Relaxed surfaces of CsCaYTe3 (P21/m)

Miller indices refer to the conventional cell with roughly a = 7.8 Å, b = 4.5 Å, c = 12.6 Å, beta = 90.2°. A slab's termination, or an adsorbate's site, needn't be the most stable one. Unless it was free, the lattice is the bulk crystal's, which may come from another functional.

A (001) slab (4 Ca, 4 Cs, 12 Te and 4 Y atoms), relaxed in r2SCAN+rVV10 with the first 14 atoms held:
24
Lattice="4.5104 0 0 0 7.8725 0 0 0 41.3668" pbc="T T F"
Te 1.128 2.035 14.439
Te 3.383 5.785 14.464
Ca 3.383 0.601 16.334
Y 1.128 4.593 16.371
Te 3.383 3.29 17.943
Te 1.128 7.123 17.968
Cs 1.128 1.898 20.654
Cs 3.383 5.869 20.713
Te 3.383 0.644 23.399
Te 1.128 4.477 23.424
Y 3.383 3.174 24.995
Ca 1.128 7.166 25.033
Te 1.128 1.982 26.903
Te 3.383 5.732 26.927
Cs 1.128 1.893 8.553
Te 1.128 4.55 10.928
Te 3.383 0.661 10.966
Y 3.383 3.261 12.518
Ca 1.128 7.183 12.582
Ca 3.383 0.584 28.784
Y 1.128 4.505 28.848
Te 3.383 3.217 30.439
Te 1.128 7.105 30.4
Cs 3.383 5.874 32.814

A (001) slab (8 Ca, 8 Cs, 24 Te and 8 Y atoms), relaxed in r2SCAN+rVV10 with the first 28 atoms held:
48
Lattice="7.8725 0 0 0 9.0209 0 0 0 41.3668" pbc="T T F"
Te 2.035 3.383 14.439
Te 2.035 7.893 14.439
Te 5.785 1.128 14.464
Te 5.785 5.638 14.464
Ca 0.601 1.128 16.334
Ca 0.601 5.638 16.334
Y 4.593 3.383 16.371
Y 4.593 7.893 16.371
Te 3.29 1.128 17.943
Te 3.29 5.638 17.943
Te 7.123 3.383 17.968
Te 7.123 7.893 17.968
Cs 5.869 1.128 20.713
Cs 1.898 3.383 20.654
Cs 5.869 5.638 20.713
Cs 1.898 7.893 20.654
Te 0.644 1.128 23.399
Te 4.477 3.383 23.424
Te 0.644 5.638 23.399
Te 4.477 7.893 23.424
Y 3.174 1.128 24.995
Ca 7.166 3.383 25.033
Y 3.174 5.638 24.995
Ca 7.166 7.893 25.033
Te 5.732 1.128 26.927
Te 1.982 3.383 26.903
Te 5.732 5.638 26.927
Te 1.982 7.893 26.903
Cs 1.955 3.623 8.534
Cs 5.949 0.882 8.602
Te 0.739 1.137 10.903
Te 4.57 3.371 10.937
Te 0.662 5.715 10.956
Te 4.491 7.843 10.971
Y 3.252 1.104 12.532
Y 3.203 5.634 12.53
Ca 7.244 3.413 12.561
Ca 7.193 7.912 12.575
Ca 0.574 1.109 28.792
Y 4.563 3.386 28.837
Ca 0.522 5.608 28.805
Y 4.515 7.917 28.835
Te 3.276 1.178 30.396
Te 7.104 3.306 30.411
Te 3.197 5.649 30.43
Te 7.028 7.884 30.464
Cs 5.812 5.397 32.833
Cs 1.818 8.139 32.765
